Relaxed point defects in CuLiAlGaS4 (I-4)

Each is one defect in a periodic cell, named by the atoms that it adds and removes. Nearby atoms may have rearranged, and its site needn't be the most stable one. Unless it was free, the lattice is the bulk crystal's, which may come from another functional.

Cu in place of one S atom (Al6Cu7Ga6Li6S23, charge -2, atomic moments summing to 0.6 μB), loosely relaxed in r2SCAN:
48
Lattice="2.6978 -8.0934 -5.2339 2.6978 8.0934 -5.2339 8.0934 -2.6978 5.2339" pbc="T T T"
Li 5.514 -2.611 -7.906
Ga 7.92 0.12 -7.825
S 4.076 -4.02 -6.677
S 4.091 1.281 -6.523
S 6.769 -1.337 -6.355
Al 5.307 -5.362 -5.293
Cu 2.733 -2.727 -5.293
Cu 8.13 -2.744 -5.155
Al 5.387 -0.028 -5.188
Cu 4.238 -7.287 -4.549
S 6.639 -4.035 -3.956
S 9.532 -1.36 -3.957
S 6.682 1.393 -3.975
S 4.128 4.067 -4.033
S 11.981 -4.084 -3.912
S 4.065 -1.366 -3.917
Li 3.05 -5.641 -2.792
Ga 5.432 2.781 -2.657
Li 8.043 -5.407 -2.579
Ga 5.387 -2.709 -2.587
Ga 10.776 -2.667 -2.579
Li 8.074 -0.004 -2.603
Li 2.751 0.151 -2.596
Ga 11.412 2.398 -2.282
S 9.326 -9.377 -1.522
S 9.467 -3.97 -1.262
S 4.156 1.524 -1.286
S 6.766 4.018 -1.274
S 6.717 -6.818 -1.222
S 4.067 -3.969 -1.246
S 6.722 -1.452 -1.227
S 9.388 1.379 -1.244
S 1.434 -0.771 -0.907
Cu 10.178 5.227 -0.278
Al 8.117 -8.131 -0.075
Al 2.609 -2.557 -0.104
Cu 5.313 -0.042 0.025
Cu 10.798 0.003 -0.029
Al 8.047 2.63 -0.021
Cu 5.497 -5.313 0.07
Al 8.066 -2.776 0.073
S 9.632 -7.031 1.071
S 9.377 -1.322 1.239
S 3.959 -1.383 1.323
S 6.74 1.325 1.273
S 7.069 -4.247 1.378
Li 5.444 -2.883 2.397
Ga 8.111 0.029 2.565

Cu in place of one Ga atom (Al6Cu7Ga5Li6S24, charge -2), relaxed in r2SCAN:
48
Lattice="2.6978 -8.0934 -5.2339 2.6978 8.0934 -5.2339 8.0934 -2.6978 5.2339" pbc="T T T"
Cu 5.402 -0.017 -10.448
Li 5.45 -2.782 -7.866
Ga 8.087 -0.042 -7.849
Li 5.382 2.703 -7.813
S 4.021 -4.142 -6.474
S 6.771 -1.316 -6.504
S 4.025 1.263 -6.487
Al 5.428 -5.468 -5.246
Cu 2.702 -2.695 -5.231
Cu 8.132 -2.721 -5.219
Al 5.471 0.03 -5.209
Al 10.792 -0.013 -5.238
Cu 2.709 2.742 -5.244
Cu 8.07 2.653 -5.25
Al 5.326 5.367 -5.211
S 6.652 -4.021 -3.959
S 4.122 -1.359 -3.986
S 6.677 1.372 -3.982
S 4.114 4.023 -3.993
S 4.095 -6.768 -3.921
S 12.102 -4.054 -3.926
S 9.527 -1.357 -3.937
Li 8.096 -5.401 -2.662
Li 8.041 0.051 -2.66
Ga 5.378 -2.689 -2.62
Ga 10.826 -2.7 -2.619
Li 2.758 0.055 -2.598
Cu 5.398 2.713 -2.607
Ga 10.769 2.714 -2.616
Li 8.039 5.338 -2.59
S 9.469 -9.384 -1.272
S 6.748 -6.836 -1.297
S 4.062 -3.958 -1.269
S 9.459 -3.975 -1.283
S 1.33 -1.392 -1.312
S 6.715 -1.409 -1.269
S 9.445 1.437 -1.289
S 4.062 1.423 -1.249
S 6.733 3.98 -1.238
Al 8.087 -2.688 -0.014
Cu 5.353 0.025 0.013
Al 8.07 2.753 -0.029
S 6.806 -4.071 1.232
S 9.378 -1.329 1.249
S 9.365 -6.72 1.267
S 3.962 -1.351 1.267
S 6.837 1.317 1.264
Ga 8.109 0 2.614

Cu in place of one Ga atom (Al6Cu7Ga5Li6S24, charge -1, atomic moments summing to 0.9 μB), relaxed in r2SCAN:
48
Lattice="2.6978 -8.0934 -5.2339 2.6978 8.0934 -5.2339 8.0934 -2.6978 5.2339" pbc="T T T"
Cu 5.395 -0.013 -10.45
Li 5.459 -2.785 -7.862
Ga 8.087 -0.027 -7.858
Li 5.383 2.708 -7.828
S 4.031 -4.142 -6.482
S 6.768 -1.29 -6.494
S 4.012 1.278 -6.501
Cu 8.078 2.65 -5.253
Al 5.415 -5.462 -5.234
Cu 2.703 -2.703 -5.236
Cu 8.13 -2.72 -5.237
Al 5.42 0.029 -5.217
Al 5.364 5.374 -5.234
S 6.666 -4.031 -3.966
S 4.114 -1.365 -3.979
S 9.52 -1.366 -3.952
S 6.649 1.419 -3.996
S 4.147 3.984 -4.013
S 4.088 -6.77 -3.926
S 12.11 -4.048 -3.917
Li 8.04 0.055 -2.656
Li 8.096 -5.404 -2.646
Ga 5.392 -2.69 -2.631
Ga 10.81 -2.71 -2.613
Li 2.735 0.032 -2.598
Cu 5.401 2.715 -2.591
Ga 10.775 2.71 -2.614
Li 8.062 5.355 -2.593
S 9.466 -9.383 -1.269
S 6.739 -6.834 -1.288
S 4.078 -3.966 -1.28
S 9.457 -3.982 -1.276
S 1.324 -1.405 -1.289
S 6.718 -1.407 -1.278
S 4.05 1.415 -1.251
S 9.44 1.434 -1.279
S 6.753 3.978 -1.236
Al 8.101 -8.102 -0.002
Al 8.089 -2.689 -0.013
Cu 5.356 0.02 0.001
Cu 10.793 0.049 -0.006
Al 8.083 2.743 0.006
S 6.811 -4.069 1.243
S 9.365 -6.717 1.27
S 3.969 -1.348 1.268
S 9.374 -1.327 1.258
S 6.829 1.318 1.267
Ga 8.102 0 2.621

Cu in place of one Al atom (Al5Cu7Ga6Li6S24, charge -2), relaxed in r2SCAN:
48
Lattice="2.6978 -8.0934 -5.2339 2.6978 8.0934 -5.2339 8.0934 -2.6978 5.2339" pbc="T T T"
Cu 5.389 -0.003 -10.449
Li 5.422 -2.677 -7.838
Ga 8.057 -0.079 -7.822
Li 5.378 2.659 -7.831
S 4.018 -4.122 -6.496
S 6.758 -1.301 -6.536
S 4.015 1.313 -6.516
Cu 8.052 -2.678 -5.285
Cu 2.715 2.683 -5.266
Al 5.411 -5.399 -5.235
Cu 2.708 -2.694 -5.181
Cu 5.388 0 -5.227
Al 10.748 0 -5.233
Cu 8.091 2.675 -5.167
Al 5.407 5.359 -5.227
S 4.134 -6.772 -3.975
S 6.668 -4.026 -3.964
S 9.479 -1.378 -3.99
S 4.12 4.016 -3.957
S 12.055 -4.014 -3.946
S 4.082 -1.381 -3.947
S 6.714 1.357 -3.942
Ga 5.316 -2.674 -2.659
Ga 5.48 2.659 -2.669
Li 8.085 -5.387 -2.62
Ga 10.817 -2.609 -2.575
Li 2.73 -0.031 -2.632
Li 8.072 0.014 -2.635
Ga 10.795 2.692 -2.608
Li 8.078 5.384 -2.624
S 9.45 -9.371 -1.266
S 6.718 -6.819 -1.287
S 4.08 -4.008 -1.25
S 9.471 -3.978 -1.275
S 1.331 -1.431 -1.251
S 6.725 -1.446 -1.278
S 4.079 1.44 -1.285
S 9.459 1.433 -1.253
S 6.722 3.986 -1.25
Al 8.11 -2.701 -0.016
Cu 5.413 0.004 -0.03
Al 8.098 2.727 0.001
S 4.001 -1.333 1.234
S 9.349 -6.738 1.267
S 6.839 -4.057 1.273
S 9.373 -1.322 1.272
S 6.82 1.331 1.262
Ga 8.095 -0.002 2.622

Cu in place of one Al atom (Al5Cu7Ga6Li6S24, charge -1, atomic moments summing to 0.9 μB), relaxed in r2SCAN:
48
Lattice="2.6978 -8.0934 -5.2339 2.6978 8.0934 -5.2339 8.0934 -2.6978 5.2339" pbc="T T T"
Cu 5.392 0.002 -10.456
Li 5.401 -2.696 -7.854
Ga 8.08 -0.043 -7.845
Li 5.405 2.667 -7.838
S 6.745 -1.281 -6.565
S 4.015 -4.12 -6.498
S 4.037 1.278 -6.532
Cu 8.029 -2.655 -5.287
Cu 2.738 2.662 -5.287
Al 5.405 -5.395 -5.239
Cu 2.7 -2.704 -5.181
Cu 5.405 0 -5.215
Al 10.764 -0.004 -5.235
Cu 8.084 2.691 -5.179
Al 5.406 5.372 -5.23
S 4.132 -6.77 -3.977
S 6.662 -4.016 -3.961
S 12.063 -4.019 -3.959
S 9.486 -1.378 -3.976
S 4.123 4.009 -3.962
S 4.069 -1.387 -3.946
S 6.711 1.388 -3.942
Li 8.079 -5.392 -2.616
Ga 5.327 -2.665 -2.641
Ga 10.802 -2.664 -2.593
Li 2.721 -0.025 -2.621
Li 8.068 0.014 -2.626
Ga 5.454 2.668 -2.638
Li 8.088 5.389 -2.626
S 9.455 -9.372 -1.27
S 6.715 -6.817 -1.274
S 4.082 -3.997 -1.252
S 9.467 -3.986 -1.271
S 6.727 -1.437 -1.274
S 4.077 1.431 -1.274
S 9.468 1.423 -1.256
S 1.327 -1.429 -1.249
S 6.716 4.002 -1.245
Al 8.106 -2.703 -0.012
Cu 5.41 -0.003 -0.02
Al 8.09 2.713 0.012
S 3.996 -1.332 1.246
S 9.359 -6.749 1.277
S 6.836 -4.06 1.276
S 9.378 -1.326 1.268
S 6.813 1.327 1.269
Ga 8.108 -5.398 2.62
Ga 8.097 -0.002 2.621

Ga in place of one S atom (Al6Cu6Ga7Li6S23, charge +1), relaxed in r2SCAN:
48
Lattice="2.6978 -8.0934 -5.2339 2.6978 8.0934 -5.2339 8.0934 -2.6978 5.2339" pbc="T T T"
Li 5.501 -2.64 -7.935
Ga 7.887 -0.097 -7.656
Li 5.182 2.874 -7.575
S 3.997 -3.913 -6.659
S 4.048 1.195 -6.47
S 6.739 -1.466 -6.298
Al 5.409 -5.204 -5.518
Al 5.396 -0.07 -5.154
Al 10.762 0.016 -5.18
Cu 2.749 2.681 -5.242
Cu 8.168 -2.835 -5.124
Ga 4.247 -7.033 -4.325
S 12.065 -4.043 -3.951
S 6.727 1.34 -3.98
S 4.17 4.026 -4.002
S 6.623 -4.101 -3.949
S 4.069 -1.385 -3.902
S 9.53 -1.401 -3.927
Ga 5.497 2.722 -2.677
Li 8.037 -5.461 -2.604
Ga 5.402 -2.702 -2.617
Ga 10.772 -2.73 -2.578
Li 8.117 -0.01 -2.594
Li 2.724 0.081 -2.628
S 4.132 1.496 -1.35
S 9.414 -3.995 -1.271
S 1.381 -1.372 -1.259
S 6.707 -1.405 -1.27
S 9.516 1.419 -1.264
S 6.79 4.003 -1.29
S 9.514 -9.269 -1.243
S 6.687 -6.873 -1.239
S 4.11 -3.979 -1.238
Cu 10.515 5.195 -0.268
Cu 5.449 -5.402 0.02
Cu 10.776 -5.359 0.009
Al 2.766 -2.677 0.03
Al 8.085 -2.675 -0.006
Cu 5.376 0.015 -0.033
Al 8.1 2.677 -0.025
S 6.781 1.346 1.225
S 9.392 -6.704 1.283
S 6.81 -4.03 1.289
S 9.378 -1.299 1.256
S 3.933 -1.233 1.282
Ga 8.086 -5.364 2.609
Li 5.402 -2.598 2.607
Ga 8.119 0.083 2.551

Ga in place of one S atom (Al6Cu6Ga7Li6S23, charge +3), loosely relaxed in r2SCAN:
48
Lattice="2.6978 -8.0934 -5.2339 2.6978 8.0934 -5.2339 8.0934 -2.6978 5.2339" pbc="T T T"
Li 5.311 -2.811 -8.002
Li 5.407 2.699 -7.808
Ga 8.501 -0.655 -7.116
S 3.953 -4.055 -6.475
S 6.528 -1.372 -6.537
S 4.026 1.28 -6.543
Al 5.661 -5.009 -5.498
Cu 8.127 -2.573 -5.356
Al 5.39 5.273 -5.27
Al 5.315 0.03 -5.186
Cu 8.093 2.682 -5.212
Ga 4.633 -7.56 -4.632
S 12.04 -4.042 -3.957
S 9.532 -1.349 -3.975
S 6.72 1.314 -3.98
S 4.126 3.961 -3.99
S 6.765 -3.931 -3.932
S 4.077 -1.354 -3.931
Li 2.7 0.052 -2.677
Ga 5.49 2.688 -2.696
Li 8.075 -5.435 -2.603
Ga 10.76 -2.709 -2.602
Ga 5.403 -2.612 -2.596
Li 8.111 -0.023 -2.576
Ga 10.746 2.686 -2.649
S 9.477 -9.325 -1.28
S 4.129 -4 -1.294
S 9.427 -3.975 -1.288
S 1.388 -1.407 -1.272
S 9.478 1.432 -1.265
S 4.084 1.464 -1.285
S 6.739 4.01 -1.327
S 6.736 -6.871 -1.186
S 6.686 -1.363 -1.212
Cu 10.522 5.179 -0.248
Cu 10.748 -5.301 0.017
Al 8.094 -2.676 -0.016
Cu 10.787 -0.022 -0.04
Al 8.077 2.697 -0.027
Al 8.193 -8.049 0.108
Cu 5.41 0.063 0.052
S 6.821 -4.078 1.234
S 3.79 -1.178 1.219
S 9.462 -6.682 1.333
S 9.385 -1.312 1.251
S 6.808 1.364 1.285
Li 5.451 -2.68 2.534
Ga 8.121 0.014 2.564

Ga in place of one S atom (Al6Cu6Ga7Li6S23, charge -1), relaxed in r2SCAN:
48
Lattice="2.6978 -8.0934 -5.2339 2.6978 8.0934 -5.2339 8.0934 -2.6978 5.2339" pbc="T T T"
Li 5.51 -2.58 -7.934
Ga 7.868 0.269 -7.633
Li 5.381 2.695 -7.627
S 4.064 -3.964 -6.64
S 4.04 1.179 -6.46
S 6.8 -1.36 -6.345
Al 5.41 -5.248 -5.268
Cu 2.747 -2.705 -5.231
Cu 8.22 -2.722 -5.172
Al 5.409 -0.084 -5.165
Ga 4.014 -6.942 -4.278
S 11.997 -4.119 -4.007
S 6.693 1.357 -3.972
S 4.128 4.028 -4.031
S 6.752 -3.964 -3.929
S 4.086 -1.375 -3.872
S 9.606 -1.388 -3.93
Li 8.101 -0.052 -2.652
Ga 5.414 2.72 -2.668
Li 8.067 -5.442 -2.603
Ga 10.815 -2.777 -2.608
Ga 5.438 -2.699 -2.587
Li 2.68 0.049 -2.539
S 9.406 -9.384 -1.436
S 1.254 -1.444 -1.313
S 9.463 1.37 -1.316
S 4.1 1.513 -1.307
S 6.76 3.998 -1.334
S 9.454 -3.999 -1.243
S 4.106 -3.946 -1.214
S 6.727 -1.399 -1.222
S 6.834 -6.818 -1.128
Al 8.051 2.647 -0.066
Cu 10.569 5.283 -0.112
Al 8.202 -8.153 0.011
Cu 5.438 -5.406 0.023
Al 8.111 -2.692 0.02
Al 2.684 -2.622 -0.004
Cu 5.32 0 -0.012
Cu 10.806 -0.025 -0.031
S 6.774 1.31 1.223
S 9.502 -6.803 1.295
S 6.839 -4.068 1.28
S 9.394 -1.31 1.273
S 3.791 -1.16 1.257
Li 5.281 -2.615 2.445
Ga 8.122 -5.465 2.562
Ga 8.113 0.056 2.599

Ga in place of one S atom (Al6Cu6Ga7Li6S23, charge -3), loosely relaxed in r2SCAN:
48
Lattice="2.6978 -8.0934 -5.2339 2.6978 8.0934 -5.2339 8.0934 -2.6978 5.2339" pbc="T T T"
Li 5.554 -2.703 -8.005
Ga 8.045 0.028 -7.832
S 4.018 -3.896 -6.629
S 4.181 1.235 -6.598
S 6.833 -1.455 -6.461
Cu 2.787 2.678 -5.362
Al 5.572 -0.045 -5.282
Cu 8.269 -2.765 -5.231
Cu 2.73 -2.584 -5.24
Al 5.384 5.38 -5.199
Al 5.032 -4.986 -4.862
Ga 3.991 -7.027 -4.222
S 6.926 1.311 -4.2
S 4.139 3.966 -4.075
S 12.035 -4.167 -4.033
S 9.661 -1.389 -4.016
S 6.725 -3.83 -3.869
S 4.139 -1.248 -3.936
Li 8.138 -0.042 -2.75
Li 8.104 -5.365 -2.678
Li 2.911 -5.315 -2.696
Ga 10.92 -2.724 -2.678
Ga 5.433 -2.542 -2.551
Ga 5.118 2.102 -2.559
Li 8.053 5.168 -2.589
Li 2.789 0.184 -2.47
S 9.461 -9.423 -1.455
S 1.341 -1.46 -1.361
S 9.477 1.372 -1.37
S 6.916 -6.86 -1.304
S 4.146 -3.895 -1.27
S 9.475 -3.879 -1.304
S 6.649 3.794 -1.311
S 6.727 -1.255 -1.185
S 3.343 1.279 -0.47
Cu 5.571 -5.38 -0.154
Cu 10.59 5.2 -0.179
Al 8.241 -8.129 -0.072
Al 8.042 2.628 -0.092
Al 8.128 -2.603 -0.002
Cu 5.197 0.013 0.143
S 9.475 -6.735 1.223
S 6.902 -4.062 1.207
S 9.453 -1.271 1.247
S 6.803 1.287 1.241
S 3.998 -1.514 1.394
Ga 8.152 -5.444 2.551
Ga 8.15 0.053 2.604

Ga in place of one S atom (Al6Cu6Ga7Li6S23, charge +2, atomic moments summing to 0.6 μB), relaxed in r2SCAN:
48
Lattice="2.6978 -8.0934 -5.2339 2.6978 8.0934 -5.2339 8.0934 -2.6978 5.2339" pbc="T T T"
Li 5.447 -2.692 -7.921
Ga 8.06 -0.174 -7.613
Li 5.177 2.905 -7.597
S 3.975 -3.978 -6.574
S 4.051 1.219 -6.501
S 6.72 -1.434 -6.359
Al 5.509 -5.159 -5.502
Cu 2.746 2.68 -5.256
Cu 8.132 -2.798 -5.158
Al 5.384 -0.031 -5.169
Al 10.775 0.028 -5.17
Ga 4.263 -7.192 -4.41
S 6.725 1.344 -3.978
S 4.152 4.015 -3.987
S 6.646 -4.064 -3.924
S 12.054 -4.054 -3.936
S 4.076 -1.372 -3.928
S 9.518 -1.387 -3.946
Li 2.717 0.069 -2.653
Ga 5.494 2.717 -2.677
Li 8.07 -5.446 -2.6
Ga 5.388 -2.66 -2.602
Ga 10.761 -2.714 -2.587
Li 8.121 -0.001 -2.593
S 9.418 -3.981 -1.275
S 6.708 -1.382 -1.266
S 9.51 1.424 -1.26
S 4.117 1.472 -1.332
S 6.767 3.997 -1.28
S 9.501 -9.281 -1.242
S 6.691 -6.838 -1.233
S 4.107 -3.97 -1.245
S 1.386 -1.363 -1.248
Cu 10.484 5.172 -0.269
Cu 5.427 -5.383 0.034
Cu 10.757 -5.338 0.005
Al 2.743 -2.707 0.028
Al 8.083 -2.667 -0.01
Cu 5.387 0.027 -0.01
Al 8.092 2.669 -0.018
S 9.387 -1.3 1.248
S 9.382 -6.675 1.283
S 6.801 -4.019 1.285
S 3.952 -1.247 1.266
S 6.788 1.342 1.253
Ga 8.06 -5.357 2.609
Li 5.408 -2.626 2.627
Ga 8.124 0.051 2.551

Ga in place of one S atom (Al6Cu6Ga7Li6S23, charge -2, atomic moments summing to 0.5 μB), relaxed in r2SCAN:
48
Lattice="2.6978 -8.0934 -5.2339 2.6978 8.0934 -5.2339 8.0934 -2.6978 5.2339" pbc="T T T"
Li 5.521 -2.59 -7.927
Li 5.312 2.748 -7.659
S 4.069 -3.962 -6.656
S 6.822 -1.342 -6.395
S 4.022 1.198 -6.423
Al 5.319 -5.317 -5.201
Cu 2.754 -2.702 -5.243
Cu 8.194 -2.702 -5.173
Al 5.444 -0.083 -5.201
Cu 2.701 2.697 -5.24
Ga 3.793 -6.757 -4.124
S 12.002 -4.123 -3.999
S 6.746 -3.981 -3.952
S 6.707 1.357 -3.973
S 4.148 4.026 -4.025
S 4.113 -1.369 -3.889
S 9.619 -1.385 -3.938
Li 8.122 -0.041 -2.661
Ga 5.234 -7.863 -2.633
Li 8.057 -5.438 -2.598
Ga 10.843 -2.753 -2.606
Ga 5.434 -2.731 -2.607
Ga 5.406 2.693 -2.648
Li 2.682 0.043 -2.524
S 9.412 -9.378 -1.425
S 9.458 -3.984 -1.255
S 1.274 -1.43 -1.27
S 6.739 -1.404 -1.26
S 9.459 1.393 -1.302
S 4.075 1.507 -1.288
S 6.749 3.982 -1.311
S 6.821 -6.844 -1.166
S 4.104 -3.971 -1.23
Cu 10.574 5.29 -0.097
Al 8.206 -8.125 0.007
Cu 5.459 -5.424 0.005
Al 8.107 -2.683 0.006
Al 2.729 -2.64 -0.001
Cu 5.307 -0.015 -0.035
Al 8.04 2.646 -0.039
S 6.761 1.295 1.224
S 9.461 -6.74 1.293
S 6.841 -4.06 1.268
S 3.944 -1.313 1.279
S 9.382 -1.313 1.278
Li 5.348 -2.697 2.513
Ga 8.129 -5.424 2.582
Ga 8.109 0.06 2.613

Ga in place of one S atom (Al6Cu6Ga7Li6S23, charge -4, atomic moments summing to 0.7 μB), loosely relaxed in r2SCAN:
48
Lattice="2.6978 -8.0934 -5.2339 2.6978 8.0934 -5.2339 8.0934 -2.6978 5.2339" pbc="T T T"
Li 5.607 -2.606 -8.021
Ga 8.011 0.077 -7.851
S 4.225 1.208 -6.648
S 4.183 -3.678 -6.526
S 6.883 -1.419 -6.435
Cu 2.819 2.684 -5.46
Al 5.578 -0.039 -5.271
Cu 8.264 -2.778 -5.196
Cu 2.731 -2.545 -5.192
Al 5.082 -4.934 -4.888
Ga 3.995 -6.988 -4.296
S 6.906 1.336 -4.171
S 4.106 4.024 -4.139
S 12.026 -4.169 -4.048
S 9.604 -1.386 -3.93
S 4.157 -1.208 -3.888
S 6.755 -3.845 -3.802
Li 8.151 -5.482 -2.74
Li 2.913 -5.308 -2.743
Ga 10.905 -2.763 -2.672
Li 8.101 -0.015 -2.701
Ga 5.022 2.145 -2.623
Li 7.936 5.078 -2.617
Ga 5.445 -2.531 -2.539
Li 2.786 0.264 -2.482
S 9.229 -9.546 -1.431
S 9.466 -3.962 -1.351
S 1.321 -1.416 -1.414
S 9.472 1.406 -1.394
S 6.881 -6.848 -1.3
S 4.117 -3.88 -1.291
S 6.586 3.719 -1.261
S 6.717 -1.256 -1.167
S 3.404 1.293 -0.435
Cu 5.539 -5.364 -0.154
Cu 10.556 5.224 -0.199
Al 8.162 -8.185 -0.072
Al 8.169 -2.626 -0.057
Al 2.658 -2.661 -0.018
Al 8.01 2.567 -0.038
Cu 5.25 0.037 0.254
S 9.562 -1.354 1.069
S 9.442 -6.753 1.188
S 6.892 -4.041 1.175
S 6.935 1.179 1.335
S 3.955 -1.51 1.385
Ga 8.14 -5.427 2.509
Ga 8.368 -0.126 2.84

Ga in place of one Li atom (Al6Cu6Ga7Li5S24, charge +2), loosely relaxed in r2SCAN:
48
Lattice="2.6978 -8.0934 -5.2339 2.6978 8.0934 -5.2339 8.0934 -2.6978 5.2339" pbc="T T T"
Li 5.379 -2.704 -7.851
Ga 8.122 -0.041 -7.778
S 4.004 -4.106 -6.509
S 6.756 -1.295 -6.491
S 4.069 1.342 -6.539
Al 5.409 -5.338 -5.279
Al 10.795 -0.07 -5.275
Cu 2.706 -2.698 -5.234
Cu 8.102 -2.708 -5.23
Al 5.451 -0.001 -5.196
Cu 8.088 2.667 -5.227
Al 5.321 5.408 -5.184
S 6.685 -4.032 -3.961
S 12.09 -4.026 -3.979
S 4.102 -1.352 -3.984
S 9.501 -1.359 -3.963
S 4.09 4.006 -3.953
S 4.066 -6.724 -3.926
S 6.68 1.385 -3.94
Ga 5.419 -2.67 -2.681
Ga 10.772 -2.727 -2.689
Ga 2.7 -5.399 -2.618
Li 8.127 -5.396 -2.621
Li 2.694 0.016 -2.627
Li 8.061 -0.021 -2.589
Ga 5.384 2.704 -2.584
Ga 10.751 2.726 -2.555
S 9.481 -9.394 -1.301
S 6.75 -6.812 -1.257
S 4.016 -4.034 -1.296
S 9.508 -3.965 -1.268
S 1.329 -1.399 -1.268
S 4.044 1.412 -1.255
S 9.459 1.401 -1.272
S 6.727 3.988 -1.273
S 6.668 -1.45 -1.245
Cu 10.786 -10.78 0.002
Al 8.107 -2.7 -0.015
Cu 5.391 0.018 0.008
Cu 10.785 0.008 -0.001
Al 8.084 2.695 -0.007
S 6.839 -4.114 1.227
S 9.386 -1.329 1.245
S 9.439 -6.764 1.304
S 3.95 -1.306 1.252
S 6.81 1.324 1.256
Li 5.398 -2.72 2.571
Ga 8.102 0.004 2.583

Ga in place of one Cu atom (Al6Cu5Ga7Li6S24, charge +2), loosely relaxed in r2SCAN:
48
Lattice="2.6978 -8.0934 -5.2339 2.6978 8.0934 -5.2339 8.0934 -2.6978 5.2339" pbc="T T T"
Li 5.414 -2.737 -7.817
Ga 8.109 -0.08 -7.788
Li 5.363 2.752 -7.827
S 4.003 -4.111 -6.489
S 6.747 -1.309 -6.484
S 4.049 1.3 -6.506
Al 5.426 -5.365 -5.278
Cu 8.064 -2.735 -5.218
Ga 13.479 -2.699 -5.227
Al 5.391 -0.001 -5.215
Al 10.751 0.026 -5.192
Cu 2.718 2.693 -5.233
Cu 8.075 2.701 -5.24
Al 5.426 5.369 -5.182
S 4.084 -6.787 -3.97
S 12.088 -4.01 -3.972
S 4.103 -1.377 -3.97
S 9.495 -1.388 -3.985
S 6.679 1.377 -3.972
S 4.103 4.029 -3.961
S 6.656 -4.048 -3.94
Ga 10.71 2.682 -2.678
Li 8.05 5.361 -2.654
Li 8.098 -5.402 -2.627
Ga 5.392 -2.678 -2.615
Ga 10.758 -2.62 -2.564
Li 2.744 0.019 -2.644
Li 8.075 -0.006 -2.634
Ga 5.396 2.688 -2.627
S 9.486 -9.391 -1.272
S 6.715 -6.821 -1.281
S 4.052 -3.958 -1.277
S 9.477 -3.981 -1.295
S 1.3 -1.389 -1.262
S 6.721 -1.406 -1.273
S 4.073 1.412 -1.265
S 9.479 1.4 -1.277
S 6.712 3.978 -1.267
Al 8.068 2.659 -0.065
Cu 10.783 -5.371 0
Al 8.096 -2.695 -0.035
Cu 5.421 0.014 -0.002
S 6.792 -4.049 1.237
S 9.405 -1.35 1.249
S 9.367 -6.697 1.261
S 3.987 -1.3 1.261
S 6.834 1.327 1.275
Ga 8.183 0.023 2.548

Ga in place of one Al atom (Al5Cu6Ga7Li6S24, charge -2), loosely relaxed in r2SCAN:
48
Lattice="2.6978 -8.0934 -5.2339 2.6978 8.0934 -5.2339 8.0934 -2.6978 5.2339" pbc="T T T"
Cu 5.367 0.049 -10.412
Li 5.455 -2.618 -7.83
S 7.056 -1.342 -6.698
S 3.915 1.5 -6.585
S 4.031 -4.074 -6.474
Ga 4.814 -0.697 -5.687
Cu 8.158 -2.742 -5.315
Al 5.448 -5.325 -5.23
Cu 2.788 -2.608 -5.132
Cu 8.069 2.487 -5.124
S 4.204 -6.755 -4.005
S 6.673 -3.925 -3.957
S 9.468 -1.355 -4.028
S 6.561 1.189 -4.044
S 4.138 4.034 -3.952
S 12.039 -3.973 -3.932
S 3.847 -1.444 -3.44
Ga 5.56 -8.128 -2.716
Li 2.734 -5.415 -2.652
Li 8.034 0.029 -2.693
Ga 5.494 2.611 -2.748
Li 8.131 -5.282 -2.626
Ga 10.775 -2.557 -2.592
Ga 10.772 2.659 -2.598
Ga 5.346 -2.723 -2.485
Li 2.574 0.087 -2.334
S 9.455 -9.358 -1.269
S 6.803 -6.765 -1.33
S 6.807 -1.44 -1.255
S 9.406 1.407 -1.264
S 4.118 1.511 -1.25
S 6.762 3.95 -1.329
S 4.119 -4.123 -1.173
S 9.503 -3.929 -1.225
S 1.22 -1.475 -1.167
Cu 5.513 0.077 -0.085
Al 8.07 -8.07 -0.009
Al 2.727 -2.751 -0.037
Cu 10.747 0.073 0.03
Al 8.109 2.749 -0.007
Al 8.129 -2.695 0.053
S 4.094 -1.322 1.077
S 9.359 -6.721 1.259
S 6.827 -4.097 1.268
S 9.386 -1.304 1.34
S 6.836 1.382 1.286
Li 5.385 -2.684 2.566
Ga 8.098 0.044 2.652

Ga in place of one Al atom (Al5Cu6Ga7Li6S24, charge -1, atomic moments summing to 0.7 μB), relaxed in r2SCAN:
48
Lattice="2.6978 -8.0934 -5.2339 2.6978 8.0934 -5.2339 8.0934 -2.6978 5.2339" pbc="T T T"
Cu 5.387 0 -10.45
Li 5.404 -2.691 -7.875
S 6.858 -1.343 -6.616
S 3.918 1.475 -6.617
S 4.031 -4.103 -6.491
Cu 8.062 -2.708 -5.26
Ga 5.276 -0.06 -5.298
Al 5.42 -5.384 -5.232
Cu 2.711 -2.707 -5.19
Al 10.758 -0.007 -5.246
Cu 8.12 2.633 -5.177
Al 5.413 5.351 -5.246
S 4.159 -6.787 -3.992
S 9.45 -1.363 -4.006
S 4.123 4.017 -3.961
S 6.669 -4.013 -3.946
S 12.049 -3.996 -3.939
S 6.696 1.358 -3.931
S 3.991 -1.467 -3.768
Ga 5.455 -8.159 -2.664
Li 2.723 -5.39 -2.692
Li 8.111 -5.369 -2.606
Ga 5.348 -2.741 -2.551
Ga 10.772 -2.608 -2.623
Li 8.079 0.001 -2.615
Ga 5.447 2.695 -2.638
Ga 10.789 2.679 -2.611
Li 2.671 0.003 -2.526
S 9.459 -9.374 -1.268
S 6.736 -6.817 -1.304
S 9.505 -3.958 -1.263
S 6.758 -1.454 -1.268
S 4.096 1.447 -1.269
S 9.428 1.441 -1.261
S 6.729 4 -1.26
S 4.072 -4.082 -1.22
S 1.301 -1.455 -1.232
Al 8.128 -2.705 0.013
Cu 5.453 0.016 -0.042
Cu 10.743 0.04 0.013
Al 8.088 2.734 0.007
S 9.343 -6.732 1.245
S 4.047 -1.348 1.174
S 6.837 -4.071 1.269
S 9.384 -1.322 1.3
S 6.823 1.341 1.275
Li 5.399 -2.704 2.596
Ga 8.097 0.012 2.634
